Relaxed surfaces of YCrB4 (Pbam)

Miller indices refer to the conventional cell with roughly a = 5.9 Å, b = 11.4 Å, c = 3.5 Å. A slab's termination, or an adsorbate's site, needn't be the most stable one. Unless it was free, the lattice is the bulk crystal's, which may come from another functional.

A (211) slab (80 B, 20 Cr and 20 Y atoms), relaxed in r2SCAN+rVV10:
120
Lattice="9.1001 0 0 2.6146 11.6942 0 0 0 25.2727" pbc="T T F"
B 8.062 5.81 7.822
B 7.833 7.442 7.843
B 7.185 11.595 7.85
Cr 2.426 0.403 7.925
Y 6.963 1.179 7.907
B 4.325 1.512 7.884
B 3.806 5.743 7.921
Cr 5.986 6.285 7.913
Y 10.563 6.976 7.907
B 2.736 11.665 7.899
B 8.832 3.08 8.18
B 3.228 8.829 8.155
Y 2.463 3.401 8.31
Y 6.049 9.267 8.336
B 0.501 1.54 8.515
B 4.057 7.356 8.487
Cr 6.986 4.128 8.616
B 9.13 4.699 8.604
Cr 10.577 10.001 8.58
B 3.642 10.418 8.568
B 4.766 4.552 8.656
B 8.656 8.743 8.709
B 8.334 10.546 8.675
B 5.077 2.833 8.776
B 1.712 1.194 9.882
B 5.615 5.406 9.93
B 5.274 7.133 9.875
B 4.612 11.096 9.903
B 1.173 5.236 9.956
B 9.295 11.235 9.987
Cr 3.39 5.812 10.06
B 9.839 8.428 10.087
Cr 11.516 11.655 10.086
B 6.269 2.642 10.171
Y 4.359 0.741 10.283
Y 7.964 6.563 10.269
B 7.006 1.086 10.732
Y 8.91 2.943 10.689
B 10.577 6.872 10.661
Y 3.415 8.819 10.689
Cr 4.355 3.732 10.776
Cr 7.936 9.573 10.764
B 10.163 9.986 10.804
B 2.135 4.125 10.884
B 6.57 4.294 10.865
B 2.466 2.426 10.985
B 6.028 8.356 10.971
B 5.715 10.134 10.951
B 2.666 6.683 12.046
B 8.2 0.751 12.082
B 2.998 4.974 12.114
B 11.125 10.66 12.094
B 7.647 4.785 12.229
B 6.673 10.796 12.245
Cr 9.869 5.368 12.262
B 7.216 8.016 12.313
Cr 8.906 11.206 12.264
Y 1.728 0.302 12.412
B 3.654 2.236 12.366
Y 5.333 6.15 12.415
Y 6.28 2.515 12.858
B 7.959 6.429 12.907
Y 9.885 8.363 12.861
B 4.397 0.649 12.96
Cr 1.744 3.298 13.011
B 3.965 3.88 13.043
Cr 5.321 9.153 13.009
B 7.555 9.563 13.028
B 8.946 1.982 13.227
B 8.614 3.691 13.159
B 3.412 7.914 13.19
B 3.103 9.699 13.179
B 5.585 0.31 14.302
B 9.146 6.239 14.288
B 8.512 10.225 14.322
B 5.043 4.371 14.408
B 9.478 4.54 14.389
Cr 7.258 4.933 14.496
B 4.607 7.579 14.54
B 4.064 10.374 14.469
Cr 6.291 10.787 14.509
B 1.036 1.793 14.612
Y 2.703 5.722 14.584
Y 10.812 11.541 14.584
Y 3.649 2.102 15.003
Y 7.254 7.924 14.99
B 5.344 6.023 15.101
B 1.774 0.237 15.186
Cr 8.223 2.854 15.213
Cr 2.711 8.705 15.187
B 5.998 3.259 15.342
B 1.339 3.43 15.317
B 4.932 9.125 15.286
B 6.339 1.532 15.397
B 9.9 7.471 15.391
B 9.615 9.263 15.369
B 6.535 5.832 16.496
B 6.847 4.113 16.617
B 5.894 9.813 16.598
B 5.572 11.616 16.564
B 2.483 3.966 16.669
Cr 4.627 4.537 16.656
B 10.585 9.941 16.705
Cr 3.65 10.358 16.693
B 7.555 1.309 16.786
B 2.012 7.125 16.758
Y 8.178 11.092 16.937
Y 9.149 5.265 16.962
B 2.781 5.585 17.093
B 10.999 11.53 17.118
Cr 9.187 8.262 17.347
B 3.779 1.223 17.43
Y 1.05 1.688 17.365
Cr 5.627 2.38 17.361
B 7.804 2.922 17.351
B 7.288 7.154 17.389
Y 4.65 7.486 17.366
B 2.391 8.694 17.375
B 7.042 8.765 17.423
B 3.551 2.855 17.45

A (041) slab (80 B, 20 Cr and 20 Y atoms), relaxed in r2SCAN+rVV10:
120
Lattice="5.9351 0 0 0 17.9456 0 0 0 25.278" pbc="T T F"
Cr 5.188 1.628 7.928
B 0.07 3.687 7.864
B 4.375 3.691 7.851
Y 5.211 6.23 7.893
B 3.63 8.259 7.897
Cr 3.714 10.601 7.928
B 2.898 12.66 7.864
B 4.528 12.664 7.851
Y 3.691 15.203 7.893
B 5.273 17.232 7.897
B 0.786 8.318 8.178
B 2.182 17.291 8.178
Y 2.223 2.179 8.347
Y 0.745 11.152 8.347
B 5.123 8.87 8.49
B 3.78 17.843 8.49
B 0.687 0.005 8.597
Cr 2.216 6.763 8.598
B 2.281 8.978 8.597
Cr 0.751 15.735 8.598
B 3.12 4.623 8.679
B 1.296 4.657 8.724
B 1.671 13.63 8.724
B 5.783 13.596 8.679
B 4.251 1.043 9.857
B 0.151 1.07 9.927
B 2.817 10.042 9.927
B 4.652 10.015 9.857
B 3.646 5.684 9.987
B 5.257 14.657 9.987
B 0.815 5.773 10.119
Cr 3.714 7.944 10.085
B 2.153 14.745 10.119
Cr 5.189 16.917 10.085
Y 5.215 3.59 10.272
Y 3.687 12.563 10.272
B 5.123 6.244 10.699
Y 0.745 8.47 10.703
B 3.779 15.217 10.699
Y 2.222 17.443 10.703
Cr 2.226 4.08 10.776
B 2.295 6.348 10.827
Cr 0.742 13.053 10.776
B 0.673 15.321 10.827
B 3.111 1.972 10.932
B 5.792 10.945 10.932
B 1.295 2.006 10.997
B 1.672 10.979 10.997
B 2.818 7.409 12.113
B 4.652 7.364 12.053
B 4.251 16.337 12.053
B 0.15 16.381 12.113
B 3.633 3.018 12.231
B 5.269 11.99 12.231
B 0.825 3.124 12.348
Cr 3.71 5.293 12.257
B 2.142 12.097 12.348
Cr 5.193 14.266 12.257
Y 5.197 0.923 12.404
Y 3.706 9.895 12.404
B 5.11 3.598 12.93
Y 0.738 5.799 12.874
B 3.793 12.571 12.93
Y 2.229 14.772 12.874
Cr 2.225 1.429 13.021
B 2.302 3.704 13.047
Cr 0.742 10.402 13.021
B 0.666 12.677 13.047
B 1.685 8.331 13.225
B 5.785 8.286 13.165
B 1.283 17.304 13.225
B 3.118 17.259 13.165
B 2.824 4.75 14.347
B 4.64 4.716 14.281
B 0.143 13.723 14.347
B 4.263 13.688 14.281
B 3.64 0.374 14.451
Cr 3.709 2.641 14.502
B 5.262 9.346 14.451
Cr 5.193 11.614 14.502
B 0.812 0.478 14.579
Y 3.713 7.224 14.575
B 2.156 9.451 14.579
Y 5.19 16.197 14.575
Y 0.72 3.132 15.006
Y 2.248 12.104 15.006
B 5.12 0.949 15.159
Cr 0.746 7.75 15.194
B 3.782 9.922 15.159
Cr 2.221 16.723 15.194
B 2.289 1.038 15.291
B 0.679 10.011 15.291
B 1.684 5.679 15.421
B 5.784 5.652 15.351
B 3.118 14.625 15.351
B 1.283 14.652 15.421
B 2.815 2.099 16.599
B 4.638 2.064 16.555
B 4.264 11.037 16.555
B 0.153 11.072 16.599
B 5.249 6.717 16.681
Cr 5.184 8.932 16.681
B 3.654 15.689 16.681
Cr 3.719 17.905 16.681
B 2.155 6.824 16.787
B 0.812 15.797 16.787
Y 3.712 4.543 16.931
Y 5.19 13.516 16.931
B 3.754 7.377 17.1
B 5.149 16.349 17.1
Y 0.724 0.492 17.384
B 1.56 3.031 17.426
B 5.866 3.035 17.413
Cr 0.747 5.094 17.35
B 0.663 7.435 17.381
Y 2.244 9.464 17.384
B 1.407 12.004 17.426
B 3.037 12.008 17.413
Cr 2.221 14.067 17.35
B 2.305 16.408 17.381

A (010) slab (16 B, 4 Cr and 4 Y atoms), relaxed in r2SCAN+rVV10:
24
Lattice="3.4492 0 0 0 5.9351 0 0 0 25.4229" pbc="T T F"
B 1.725 0.057 7.795
B 1.725 1.711 7.823
Y 0 3.652 8.044
Cr 0 0.735 8.811
B 1.725 5.218 9.302
B 1.725 2.15 9.524
B 1.725 3.762 10.21
B 1.725 0.648 10.397
Cr 0 5.165 10.781
Y 0 2.207 11.568
B 1.725 0.12 12.043
B 1.725 4.238 11.96
B 1.725 3.088 13.381
B 1.725 1.271 13.463
Y 0 5.176 13.855
Cr 0 2.199 14.642
B 1.725 3.618 15.026
B 1.725 0.797 15.213
B 1.725 5.12 15.899
B 1.725 2.253 16.121
Cr 0 3.705 16.611
Y 0 0.687 17.379
B 1.725 3.027 17.628
B 1.725 4.681 17.6

A (110) slab (32 B, 8 Cr and 8 Y atoms), relaxed in r2SCAN+rVV10:
48
Lattice="3.4492 0 0 0 12.9198 0 0 0 25.555" pbc="T T F"
Y 0 7.369 7.637
B 1.725 5.347 7.808
B 1.725 3.725 8.114
B 1.725 9.154 8.525
Y 0 1.48 8.912
Cr 0 4.609 8.96
B 1.725 12.45 9.145
B 1.725 10.733 9.186
B 1.725 6.169 9.343
B 1.725 7.891 9.69
B 1.725 3.29 9.76
Cr 0 9.406 9.867
Cr 0 11.727 10.3
B 1.725 4.876 10.509
B 1.725 0.301 10.688
B 1.725 2.067 10.987
B 1.725 10.4 10.963
Cr 0 3.59 11.211
Y 0 6.672 11.337
B 1.725 8.694 11.309
B 1.725 11.877 11.882
B 1.725 4.74 12.223
Y 0 0.861 12.643
B 1.725 2.965 12.583
Y 0 10.045 12.913
B 1.725 7.94 12.973
B 1.725 6.165 13.332
B 1.725 11.949 13.673
B 1.725 2.211 14.246
Y 0 4.234 14.219
Cr 0 7.316 14.345
B 1.725 0.506 14.593
B 1.725 8.839 14.569
B 1.725 10.605 14.867
B 1.725 6.029 15.046
Cr 0 12.098 15.256
Cr 0 1.499 15.689
B 1.725 7.615 15.795
B 1.725 3.014 15.866
B 1.725 4.736 16.212
B 1.725 0.173 16.369
B 1.725 11.375 16.411
Cr 0 6.297 16.595
Y 0 9.425 16.643
B 1.725 1.752 17.031
B 1.725 7.181 17.442
B 1.725 5.559 17.747
Y 0 3.536 17.918
